Computed properties of Zr3Mo2 (R-3m)

Zr3Mo2 was modelled from Ti3Mo2 (R-3m; itself a constructed crystal) by replacing Ti by Zr.

Structure relaxed by r2SCAN in a DFT program. Relaxed separately: the hybrid HSE06.

Computing times, on virtual CPUs of a shared AMD EPYC server
Method | k-points | One run
r2SCAN | 10×10×10 | 47 s on 1 CPU
r2SCAN+SOC | 10×10×10 | 57 s on 2 CPUs
HSE06 | 8×8×8 | 33 s on 6 CPUs
PBEsol+DMFT (w2dynamics) | 10×10×10 | not given
One run is the wall time to compute the 5-atom cell from scratch, at fixed geometry with those k-points, plus any analysis of its bands, orbitals and charges, which differs between methods. DMFT's k-points and times are for primitive cells, which can have fewer atoms, and one run covers its bands and all the iterations of its loop.

The plasma energy is the unscreened one, from the bands' slopes on the Fermi surface, which was sampled on a fine grid of its own, and not on the k-mesh. It is not the plasmon's energy, which is shifted by transitions between bands. Among metals that have been measured, Drude fits to optical data mostly come within 10% of such values for simple and noble metals. They are up to about 40% lower for transition metals and their compounds, and lower still for strongly correlated ones. The mean over directions is a root mean square. The resistivity is only the part that phonons cause in a perfect, ordered crystal, by the Boltzmann equation with harmonic phonons and no thermal expansion. In tests, half of 74 compounds measured 1.1 to 2 times r2SCAN's value, or 1.2 to 2.1 times PBEsol's, in part from their defects. A quarter measured more, carbides often several times as much, and a few about a third less than was computed. With a mean free path under about 3 nm a real metal's resistivity begins to saturate. That is left out, and may be why PBEsol puts titanium's and vanadium's about 25% high. Vanadium's is 60% high in r2SCAN, which makes its coupling too strong. The mean over directions is the inverse of the mean conductivity, and is near a polycrystal's value. HSE06 tends to make a metal's bands too wide and its moments too large, so a GGA is often nearer to measurement.

Method | Formation energy (eV/atom) | Volume per atom (Å³) | Resistivity from phonons at 300 K (mean over directions), in μΩ cm | Drude plasma energy (mean over directions), in eV
r2SCAN | −0.023 | 19.69 | 54.4 | 3.97
HSE06 | −0.006 | 19.66 | n/a | n/a

It has no band gap in r2SCAN, and the states at the Fermi level are mainly Zr d and Mo d. It has none in HSE06 either. Dynamical mean-field theory (PBEsol+DMFT in w2dynamics; U = 3.2 eV and J = 0.53 eV on Mo d) describes the paramagnet at 600 K. Such results depend on U and J. The paramagnet is a Fermi liquid. It has a mass enhancement of 1.0 and no large unscreened d moment.

At 0 K, r2SCAN finds no imaginary vibration in a supercell of 320 atoms, though the machine-learned potential SevenNet-0 finds almost no stiffness against one strain.

Trigonal, R-3m (No. 166, hexagonal axes), with a = 4.806 Å, c = 14.765 Å
Zr 3a (0, 0, 0), 6c (0, 0, 0.2137)
Mo 6c (0, 0, 0.4137)